Relaxed structures from a DFT study of Pt(MeCp)Me3 adsorbed on fluorinated monoclinic ZrO2(-111), with 18.0 F per nm²

They can include metastable forms and reference structures, such as a clean host or a free molecule. Learned potentials proposed many of the starting structures, and made any amorphous part.

A slab (C9F48H16O48PtZr36), relaxed in r2SCAN+rVV10 with the first 48 atoms held:
158
Lattice="11.9703 0 0 -4.9808 11.1149 0 0 0 32" pbc="T T F"
F 9.416 1.998 5.005
F 3.769 5.708 5.004
F -1.879 9.416 5
F 6.556 1.361 5.582
F 0.907 5.067 5.582
F 7.224 8.771 5.582
F 2.499 2.95 5.812
F 8.819 6.657 5.812
F 3.168 10.36 5.813
F -0.054 2.424 5.918
F 6.268 6.127 5.92
F 0.618 9.832 5.919
F 1.662 0.015 6.116
F 7.983 3.722 6.116
F 2.332 7.427 6.116
F 10.669 0.321 6.457
F 5.018 4.027 6.457
F -0.633 7.733 6.457
Zr 9.733 2.516 6.792
Zr 4.082 6.221 6.792
Zr -1.568 9.925 6.79
O 4.276 0.652 6.855
O -1.375 4.358 6.854
O 4.945 8.062 6.856
Zr 6.382 0.217 7.083
Zr 0.731 3.923 7.081
Zr 7.05 7.628 7.082
Zr 3.832 2.529 7.253
Zr -1.818 6.235 7.253
Zr 4.502 9.94 7.253
F 8.421 0.907 7.529
F 2.77 4.612 7.528
F -2.88 8.319 7.529
Zr 0.495 0.382 7.725
Zr 6.815 4.087 7.724
Zr 1.165 7.793 7.724
F 1.828 2.098 7.913
F 8.149 5.802 7.914
F 2.499 9.507 7.915
O 5.924 2.207 7.965
O 0.273 5.912 7.965
O 6.593 9.617 7.966
O -0.662 2.122 8.224
O 5.658 5.827 8.225
O 0.008 9.533 8.225
O 8.57 3.279 8.473
O 2.92 6.984 8.473
O -2.73 10.69 8.473
O 3.855 2.968 9.194
O -1.799 6.667 9.209
O 4.519 10.373 9.201
O 6.658 0.243 9.517
O 1.004 3.949 9.515
O 7.333 7.657 9.534
O 0.227 0.285 9.841
O 6.545 3.997 9.841
O 0.891 7.699 9.842
Zr 5.564 2.019 10.123
Zr -0.093 5.727 10.142
Zr 6.209 9.441 10.147
O 4.246 0.463 10.292
Zr -0.287 2.361 10.329
O -1.394 4.167 10.323
Zr 6.043 6.076 10.348
O 4.916 7.874 10.306
Zr 0.387 9.776 10.335
O 9.714 1.742 10.539
Zr 8.604 3.542 10.543
Zr 2.958 7.246 10.545
Zr -2.686 10.954 10.525
O 4.082 5.442 10.579
O -1.584 9.143 10.569
Zr 2.777 3.879 10.74
Zr 8.438 0.179 10.764
Zr -2.868 7.567 10.765
O 1.776 1.905 11.027
O 8.102 5.61 11.046
O 2.45 9.319 11.028
O 7.316 1.961 11.377
O 1.679 5.662 11.367
O -3.982 9.367 11.399
O 4.47 2.916 11.672
O -1.175 6.622 11.722
O 5.165 10.372 11.697
O -0.279 2.552 12.402
O 6.109 6.407 12.409
O 0.417 10.074 12.392
O 2.636 0.069 12.647
O 8.97 3.768 12.642
O 3.319 7.493 12.662
O 2.398 3.676 12.883
F 6.465 3.837 12.945
O -3.229 7.376 12.944
F 0.843 7.536 12.935
O 3.055 11.113 12.909
Zr 1.491 1.814 13.137
Zr 2.166 9.24 13.125
F 0.163 0.06 13.187
Zr 7.831 5.51 13.165
F -0.058 4.932 13.337
F 5.538 1.29 13.36
F 6.193 8.799 13.458
Zr 4.471 3.361 13.616
Zr -3.617 9.381 13.644
Zr -1.106 7.058 13.691
Zr 5.093 10.801 13.714
Zr 7.579 2.016 13.776
Zr 1.995 5.674 13.766
O 4.107 5.26 13.919
O -1.554 8.96 13.914
O 9.65 1.599 14.018
Zr -1.416 3.395 14.097
Zr 4.921 7.124 14.114
Zr -0.742 10.816 14.109
F 3.29 1.848 14.422
F -2.299 5.51 14.378
F 3.893 9.266 14.439
F 0.991 9.58 14.75
F 0.367 2.257 14.761
F 6.672 5.92 14.768
F 8.302 3.557 14.93
F 0.384 6.552 14.994
F 2.834 7.099 15
F -2.878 10.828 14.956
F 5.805 2.96 15.06
F 7.919 8.456 15.243
F 7.409 0.856 15.277
F 1.934 4.479 15.258
F 6.051 10.6 15.374
F 4.552 0.164 15.918
F -1.164 3.851 15.917
H -2.24 7.457 15.918
F 5.229 7.608 15.916
H -0.741 8.176 16.626
C -1.533 7.436 16.766
H -1.097 6.444 16.862
H -3.797 10.451 17.108
H 7.275 6.815 17.242
H 8.605 5.627 17.267
H 5.923 9.101 17.714
C 8.073 6.383 17.846
C -3.502 10.076 18.075
H -1.339 10.656 18.224
Pt -2.651 7.923 18.426
H 7.655 5.91 18.736
C -2.204 10.195 18.677
H -1.649 5.492 18.845
C 6.165 9.124 18.775
C 7.609 9.412 18.988
H 5.878 8.167 19.214
H 5.555 9.901 19.245
C -1.557 6.445 19.365
H -0.507 6.739 19.393
C -2.261 9.598 19.955
C -3.588 9.082 20.147
H -1.934 6.334 20.383
H -1.442 9.512 20.653
H 8.01 8.594 21.034

A slab (C9F48H16O48PtZr36), relaxed in r2SCAN+rVV10 with the first 48 atoms held:
158
Lattice="11.9703 0 0 -4.9808 11.1149 0 0 0 32" pbc="T T F"
F 9.416 1.998 5.005
F 3.769 5.708 5.004
F -1.879 9.416 5
F 6.556 1.361 5.582
F 0.907 5.067 5.582
F 7.224 8.771 5.582
F 2.499 2.95 5.812
F 8.819 6.657 5.812
F 3.168 10.36 5.813
F -0.054 2.424 5.918
F 6.268 6.127 5.92
F 0.618 9.832 5.919
F 1.662 0.015 6.116
F 7.983 3.722 6.116
F 2.332 7.427 6.116
F 10.669 0.321 6.457
F 5.018 4.027 6.457
F -0.633 7.733 6.457
Zr 9.733 2.516 6.792
Zr 4.082 6.221 6.792
Zr -1.568 9.925 6.79
O 4.276 0.652 6.855
O -1.375 4.358 6.854
O 4.945 8.062 6.856
Zr 6.382 0.217 7.083
Zr 0.731 3.923 7.081
Zr 7.05 7.628 7.082
Zr 3.832 2.529 7.253
Zr -1.818 6.235 7.253
Zr 4.502 9.94 7.253
F 8.421 0.907 7.529
F 2.77 4.612 7.528
F -2.88 8.319 7.529
Zr 0.495 0.382 7.725
Zr 6.815 4.087 7.724
Zr 1.165 7.793 7.724
F 1.828 2.098 7.913
F 8.149 5.802 7.914
F 2.499 9.507 7.915
O 5.924 2.207 7.965
O 0.273 5.912 7.965
O 6.593 9.617 7.966
O -0.662 2.122 8.224
O 5.658 5.827 8.225
O 0.008 9.533 8.225
O 8.57 3.279 8.473
O 2.92 6.984 8.473
O -2.73 10.69 8.473
O 3.85 2.962 9.209
O -1.8 6.667 9.201
O 4.523 10.38 9.194
O 6.654 0.242 9.514
O 1.013 3.951 9.535
O 7.327 7.651 9.516
O 0.225 0.293 9.841
O 6.542 3.995 9.841
O 0.898 7.695 9.841
Zr 5.557 2.023 10.14
Zr -0.109 5.735 10.147
Zr 6.231 9.428 10.123
O 4.256 0.461 10.324
O -1.403 4.168 10.308
Zr 6.039 6.07 10.335
O 4.916 7.872 10.291
Zr 0.384 9.771 10.329
Zr -0.277 2.371 10.35
Zr 8.608 3.541 10.546
Zr 2.965 7.247 10.526
O -1.585 9.15 10.542
Zr -2.697 10.95 10.541
O 9.733 1.738 10.582
O 4.067 5.437 10.57
Zr 8.425 0.177 10.742
Zr 2.782 3.862 10.767
Zr -2.864 7.588 10.763
O 8.1 5.613 11.031
O 2.448 9.315 11.03
O 1.783 1.905 11.051
O 7.329 1.96 11.364
O 1.67 5.661 11.397
O -3.987 9.368 11.372
O 4.478 2.919 11.717
O -1.156 6.663 11.696
O 5.136 10.327 11.67
O -0.213 2.697 12.416
O 6.067 6.362 12.393
O 0.399 9.972 12.402
O 2.643 0.046 12.635
O 3.317 7.474 12.643
O 8.971 3.788 12.667
F 0.141 0.135 12.938
O -3.264 7.408 12.91
O 3.068 11.096 12.892
O 2.423 3.674 12.952
F 6.497 3.827 12.951
Zr 7.82 5.536 13.131
Zr 2.171 9.221 13.139
Zr 1.511 1.798 13.167
F 0.837 7.476 13.16
F 5.609 1.242 13.35
F 6.21 8.705 13.354
F -0.116 5.091 13.459
Zr 5.14 10.781 13.614
Zr 4.539 3.353 13.686
Zr 2.034 5.681 13.655
Zr -1.219 7.1 13.71
Zr 7.643 1.981 13.784
Zr -3.721 9.431 13.769
O 9.753 1.562 13.945
O 4.097 5.257 13.953
O -1.651 9.012 14.019
Zr -1.395 3.425 14.123
Zr 4.915 7.114 14.106
Zr -0.738 10.802 14.082
F 3.368 1.78 14.338
F -2.414 5.563 14.439
F 3.963 9.269 14.417
F 0.367 2.232 14.777
F 6.65 5.896 14.753
F 1.048 9.667 14.758
F 2.761 7.158 14.943
F -3.023 10.99 14.914
F 5.996 2.882 15.028
F 8.472 3.415 15.007
F 6.465 10.377 15.06
F 7.561 0.799 15.28
F 1.614 4.778 15.264
F 8.08 8.282 15.277
F -0.235 6.899 15.352
F 4.47 0.104 15.913
F -1.083 3.903 15.926
H 3.806 3.929 15.933
F 5.227 7.616 15.905
H 2.584 2.809 16.598
H 4.32 2.446 16.816
C 3.574 3.235 16.765
H 2.158 6.8 17.142
H 6 3.993 17.473
H 5.601 5.728 17.502
H 0.606 4.695 17.782
C 5.538 4.79 18.056
C 2.187 6.254 18.071
H 4.432 7.885 18.275
C 1.345 5.15 18.426
Pt 3.549 4.401 18.454
H 5.194 2.365 18.949
H 6.074 4.889 19.001
C 3.028 6.549 19.182
H 3.514 1.895 19.28
C 4.024 7.653 19.259
C 4.251 2.692 19.384
H 3.551 8.559 19.648
C 1.668 4.755 19.742
H 4.85 7.397 19.923
C 2.729 5.606 20.21
H 1.215 3.946 20.293
H 4.404 2.916 20.441
H 3.188 5.576 21.187

A slab (C9F48H16O48PtZr36), relaxed in r2SCAN+rVV10 with the first 48 atoms held:
158
Lattice="11.9703 0 0 -4.9808 11.1149 0 0 0 32" pbc="T T F"
F 9.416 1.998 5.005
F 3.769 5.708 5.004
F -1.879 9.416 5
F 6.556 1.361 5.582
F 0.907 5.067 5.582
F 7.224 8.771 5.582
F 2.499 2.95 5.812
F 8.819 6.657 5.812
F 3.168 10.36 5.813
F -0.054 2.424 5.918
F 6.268 6.127 5.92
F 0.618 9.832 5.919
F 1.662 0.015 6.116
F 7.983 3.722 6.116
F 2.332 7.427 6.116
F 10.669 0.321 6.457
F 5.018 4.027 6.457
F -0.633 7.733 6.457
Zr 9.733 2.516 6.792
Zr 4.082 6.221 6.792
Zr -1.568 9.925 6.79
O 4.276 0.652 6.855
O -1.375 4.358 6.854
O 4.945 8.062 6.856
Zr 6.382 0.217 7.083
Zr 0.731 3.923 7.081
Zr 7.05 7.628 7.082
Zr 3.832 2.529 7.253
Zr -1.818 6.235 7.253
Zr 4.502 9.94 7.253
F 8.421 0.907 7.529
F 2.77 4.612 7.528
F -2.88 8.319 7.529
Zr 0.495 0.382 7.725
Zr 6.815 4.087 7.724
Zr 1.165 7.793 7.724
F 1.828 2.098 7.913
F 8.149 5.802 7.914
F 2.499 9.507 7.915
O 5.924 2.207 7.965
O 0.273 5.912 7.965
O 6.593 9.617 7.966
O -0.662 2.122 8.224
O 5.658 5.827 8.225
O 0.008 9.533 8.225
O 8.57 3.279 8.473
O 2.92 6.984 8.473
O -2.73 10.69 8.473
O 3.849 2.96 9.202
O -1.795 6.674 9.194
O 4.52 10.371 9.207
O 6.663 0.248 9.534
O 1.008 3.949 9.521
O 7.323 7.652 9.511
O 0.221 0.289 9.842
O 6.548 3.989 9.841
O 0.893 7.7 9.841
Zr 5.541 2.031 10.148
Zr -0.088 5.724 10.125
Zr 6.228 9.43 10.137
O 4.249 0.463 10.311
Zr -0.282 2.365 10.336
O -1.405 4.168 10.296
Zr 6.032 6.065 10.325
O 4.925 7.871 10.32
Zr 0.392 9.78 10.349
Zr 8.615 3.542 10.53
O 4.061 5.446 10.538
Zr 2.953 7.247 10.541
Zr -2.692 10.95 10.546
O 9.716 1.733 10.565
O -1.568 9.146 10.579
Zr -2.876 7.586 10.74
Zr 8.431 0.158 10.762
Zr 2.787 3.882 10.765
O 1.782 1.905 11.029
O 8.094 5.614 11.024
O 2.446 9.314 11.045
O 7.32 1.956 11.402
O 1.667 5.666 11.382
O -3.973 9.367 11.363
O 4.498 2.961 11.699
O -1.184 6.624 11.674
O 5.148 10.327 11.71
O -0.248 2.659 12.391
O 6.034 6.249 12.397
O 0.451 10.1 12.418
O 3.327 7.484 12.64
O 2.653 0.081 12.664
O 8.952 3.784 12.652
O 2.384 3.698 12.91
O -3.256 7.386 12.886
F 0.813 7.536 12.947
O 3.087 11.071 12.934
F 0.179 0.111 12.954
Zr 1.497 1.825 13.129
Zr 7.81 5.52 13.131
F 6.489 3.761 13.192
Zr 2.177 9.213 13.169
F 6.254 8.63 13.325
F -0.121 4.991 13.355
F 5.525 1.379 13.462
Zr -1.184 7.063 13.62
Zr 7.679 1.959 13.661
Zr 4.427 3.389 13.714
Zr 5.208 10.762 13.671
Zr 1.919 5.711 13.771
Zr -3.669 9.372 13.784
O 9.744 1.548 13.864
O -1.555 8.96 13.946
O 3.993 5.304 14.013
Zr -1.413 3.4 14.117
Zr 4.901 7.097 14.083
Zr -0.736 10.824 14.119
F 3.227 1.852 14.441
F -2.373 5.557 14.425
F 4.017 9.229 14.404
F 0.316 2.159 14.75
F 6.685 5.968 14.755
F 1.026 9.619 14.782
F 2.635 7.266 14.918
F 8.444 3.379 14.977
F 6.654 10.226 15.011
F -2.845 10.813 15.001
F 0.151 6.658 15.061
F 7.273 0.985 15.24
F 1.758 4.557 15.276
F 8.227 8.179 15.273
F 5.398 3.176 15.361
F 4.553 0.185 15.923
F -1.065 3.907 15.9
F 5.115 7.509 15.923
H 4.393 11.021 15.921
H 10.85 0.7 16.604
C 9.783 0.532 16.738
H 9.241 1.478 16.724
H 2.695 8.511 16.958
H 1.51 10.894 17.472
H 6.256 8.956 17.617
C 2.724 9.052 17.891
H 7.008 10.53 17.963
C 2.079 10.302 18.175
H 4.604 7.032 18.319
C 6.28 9.797 18.311
Pt 4.378 10.589 18.439
H 11.185 1.372 18.866
C 3.366 8.601 19.08
C 4.108 7.321 19.244
H 6.573 9.453 19.304
C 10.282 1.062 19.391
H 9.587 1.902 19.428
H 3.415 6.52 19.517
C 2.333 10.629 19.524
H 6.974 0.401 20.036
H 4.857 7.395 20.033
C 3.148 9.589 20.088
H 10.547 0.758 20.404
H 3.49 9.529 21.11

A slab (C9F48H16O48PtZr36), relaxed in r2SCAN+rVV10 with the first 48 atoms held:
158
Lattice="11.9703 0 0 -4.9808 11.1149 0 0 0 32" pbc="T T F"
F 9.416 1.998 5.005
F 3.769 5.708 5.004
F -1.879 9.416 5
F 6.556 1.361 5.582
F 0.907 5.067 5.582
F 7.224 8.771 5.582
F 2.499 2.95 5.812
F 8.819 6.657 5.812
F 3.168 10.36 5.813
F -0.054 2.424 5.918
F 6.268 6.127 5.92
F 0.618 9.832 5.919
F 1.662 0.015 6.116
F 7.983 3.722 6.116
F 2.332 7.427 6.116
F 10.669 0.321 6.457
F 5.018 4.027 6.457
F -0.633 7.733 6.457
Zr 9.733 2.516 6.792
Zr 4.082 6.221 6.792
Zr -1.568 9.925 6.79
O 4.276 0.652 6.855
O -1.375 4.358 6.854
O 4.945 8.062 6.856
Zr 6.382 0.217 7.083
Zr 0.731 3.923 7.081
Zr 7.05 7.628 7.082
Zr 3.832 2.529 7.253
Zr -1.818 6.235 7.253
Zr 4.502 9.94 7.253
F 8.421 0.907 7.529
F 2.77 4.612 7.528
F -2.88 8.319 7.529
Zr 0.495 0.382 7.725
Zr 6.815 4.087 7.724
Zr 1.165 7.793 7.724
F 1.828 2.098 7.913
F 8.149 5.802 7.914
F 2.499 9.507 7.915
O 5.924 2.207 7.965
O 0.273 5.912 7.965
O 6.593 9.617 7.966
O -0.662 2.122 8.224
O 5.658 5.827 8.225
O 0.008 9.533 8.225
O 8.57 3.279 8.473
O 2.92 6.984 8.473
O -2.73 10.69 8.473
O 3.852 2.961 9.198
O -1.798 6.675 9.195
O 4.521 10.375 9.207
O 6.662 0.242 9.525
O 1.005 3.945 9.51
O 7.322 7.657 9.514
O 0.223 0.289 9.841
O 6.545 3.99 9.84
O 0.893 7.7 9.839
Zr 5.558 2.019 10.128
Zr -0.094 5.725 10.124
Zr 6.222 9.434 10.138
O 4.254 0.462 10.314
Zr -0.284 2.363 10.335
O -1.402 4.167 10.297
Zr 6.035 6.068 10.331
O 4.92 7.872 10.316
Zr 0.39 9.773 10.342
Zr 8.61 3.542 10.54
Zr 2.954 7.243 10.541
Zr -2.693 10.951 10.543
O 9.722 1.736 10.568
O 4.068 5.44 10.555
O -1.577 9.148 10.566
Zr 2.77 3.884 10.746
Zr -2.879 7.59 10.743
Zr 8.428 0.171 10.771
O 1.783 1.908 11.031
O 8.096 5.618 11.023
O 2.452 9.311 11.04
O 7.326 1.955 11.385
O 1.665 5.662 11.364
O -3.978 9.372 11.369
O 4.48 2.941 11.68
O -1.178 6.634 11.678
O 5.14 10.334 11.716
O -0.242 2.65 12.396
O 6.056 6.307 12.399
O 0.424 10.033 12.409
O 8.989 3.808 12.65
O 2.662 0.081 12.662
O 3.325 7.465 12.652
F 0.173 0.126 12.942
O 2.403 3.7 12.9
O -3.249 7.4 12.893
O 3.063 11.086 12.925
F 6.505 3.803 12.975
F 0.839 7.509 12.965
Zr 1.513 1.826 13.138
Zr 7.831 5.531 13.134
Zr 2.182 9.215 13.151
F 5.542 1.29 13.352
F -0.1 4.993 13.357
F 6.244 8.661 13.352
Zr 4.492 3.374 13.628
Zr -1.164 7.069 13.624
Zr 5.182 10.778 13.674
Zr 7.599 1.973 13.757
Zr 1.943 5.689 13.789
Zr -3.689 9.392 13.784
O 9.701 1.554 13.929
O 4.044 5.253 14.028
O -1.58 8.955 13.995
Zr -1.412 3.393 14.087
Zr 4.908 7.087 14.087
Zr -0.736 10.801 14.106
F 3.296 1.881 14.428
F -2.358 5.579 14.431
F 3.999 9.237 14.402
F 0.338 2.178 14.747
F 6.678 5.899 14.752
F 1.025 9.597 14.767
F 8.41 3.431 14.969
F 2.709 7.19 14.959
F 6.629 10.312 15.011
F -2.863 10.862 14.983
F 5.812 2.968 15.074
F 0.169 6.654 15.07
F 7.38 0.853 15.273
F 1.769 4.534 15.287
F 8.158 8.222 15.284
F 4.569 0.196 15.898
F -1.085 3.905 15.88
F 5.191 7.534 15.904
H 9.258 1.827 16.736
H 3.499 10.373 16.904
C 9.882 0.997 17.029
C 4.485 10.753 17.125
C 11.222 1.094 17.509
H -0.147 1.99 17.53
H -3.262 10.422 17.552
C 5.577 10.011 17.691
H 5.594 8.948 17.868
C 6.662 10.898 17.9
C -3.953 10.528 18.393
H -3.973 9.58 18.931
H 1.434 0.179 19.056
Pt 9.856 0.45 19.294
H 7.785 2.026 19.581
H 9.292 2.982 19.589
H 2.738 10.158 19.814
C 8.804 2.082 19.967
C 3.582 10.451 20.442
H 4.097 9.56 20.8
C 10.956 0.639 21.014
H -0.437 1.563 20.961
H 8.771 2.124 21.055
H 6.649 10.897 21.073
H 3.211 11.019 21.294
H 10.324 0.659 21.901
